Relaxed surfaces of ZrTa2N (P4/nmm)

Miller indices refer to the conventional cell with roughly a = 3.3 Å, c = 11.2 Å. A slab's termination, or an adsorbate's site, needn't be the most stable one. Unless it was free, the lattice is the bulk crystal's, which may come from another functional.

A (001) slab (2 N, 4 Ta and 2 Zr atoms), relaxed in r2SCAN:
8
Lattice="3.3229 0 0 0 3.3229 0 0 0 23.9448" pbc="T T F"
N 0.831 0.831 7.45
Zr 2.492 2.492 7.651
Ta 0.831 0.831 9.608
Ta 2.492 2.492 11.158
Ta 0.831 0.831 12.786
Ta 2.492 2.492 14.336
Zr 0.831 0.831 16.293
N 2.492 2.492 16.495

A (001) slab with CO added as an adsorbate (1 C, 8 N, 1 O, 16 Ta and 8 Zr atoms), relaxed in r2SCAN with the first 16 atoms held:
34
Lattice="6.6458 0 0 0 6.6458 0 0 0 23.9448" pbc="T T F"
N 0.831 0.831 6.2
N 4.154 0.831 6.2
N 0.831 4.154 6.2
N 4.154 4.154 6.2
Zr 2.492 2.492 6.401
Zr 5.815 2.492 6.401
Zr 2.492 5.815 6.401
Zr 5.815 5.815 6.401
Ta 0.831 0.831 8.358
Ta 4.154 0.831 8.358
Ta 0.831 4.154 8.358
Ta 4.154 4.154 8.358
Ta 2.492 2.492 9.908
Ta 5.815 2.492 9.908
Ta 2.492 5.815 9.908
Ta 5.815 5.815 9.908
Ta 0.832 0.829 11.456
Ta 4.154 0.83 11.539
Ta 0.831 4.153 11.537
Ta 4.154 4.153 11.643
Ta 2.436 2.436 13.097
Ta 5.876 2.434 13.098
Ta 2.439 5.867 13.097
Ta 5.873 5.869 13.097
Zr 0.833 0.827 15.118
Zr 4.155 0.829 15.061
Zr 0.833 4.152 15.061
Zr 4.156 4.151 15.065
N 2.546 2.542 15.218
N 5.765 2.542 15.217
N 2.545 5.762 15.219
N 5.765 5.762 15.218
C 0.838 0.809 17.409
O 0.84 0.793 18.551

A (001) slab with CO added as an adsorbate (1 C, 8 N, 1 O, 16 Ta and 8 Zr atoms), relaxed in r2SCAN with the first 16 atoms held:
34
Lattice="6.6458 0 0 0 6.6458 0 0 0 23.9448" pbc="T T F"
N 0.831 0.831 6.2
N 4.154 0.831 6.2
N 0.831 4.154 6.2
N 4.154 4.154 6.2
Zr 2.492 2.492 6.401
Zr 5.815 2.492 6.401
Zr 2.492 5.815 6.401
Zr 5.815 5.815 6.401
Ta 0.831 0.831 8.358
Ta 4.154 0.831 8.358
Ta 0.831 4.154 8.358
Ta 4.154 4.154 8.358
Ta 2.492 2.492 9.908
Ta 5.815 2.492 9.908
Ta 2.492 5.815 9.908
Ta 5.815 5.815 9.908
Ta 4.153 0.841 11.506
Ta 4.151 4.135 11.526
Ta 0.833 0.822 11.579
Ta 0.828 4.157 11.577
Ta 2.474 2.481 13.114
Ta 5.828 2.489 13.121
Ta 2.532 5.805 13.099
Ta 5.758 5.822 13.076
Zr 4.197 4.21 15.035
Zr 4.214 0.775 15.052
Zr 0.771 0.756 15.163
N 2.5 2.523 15.238
N 5.794 2.531 15.237
N 2.458 5.803 15.193
Zr 0.742 4.207 15.289
N 5.84 5.811 15.322
C 1.834 2.31 16.449
O 1.603 3.355 17.173
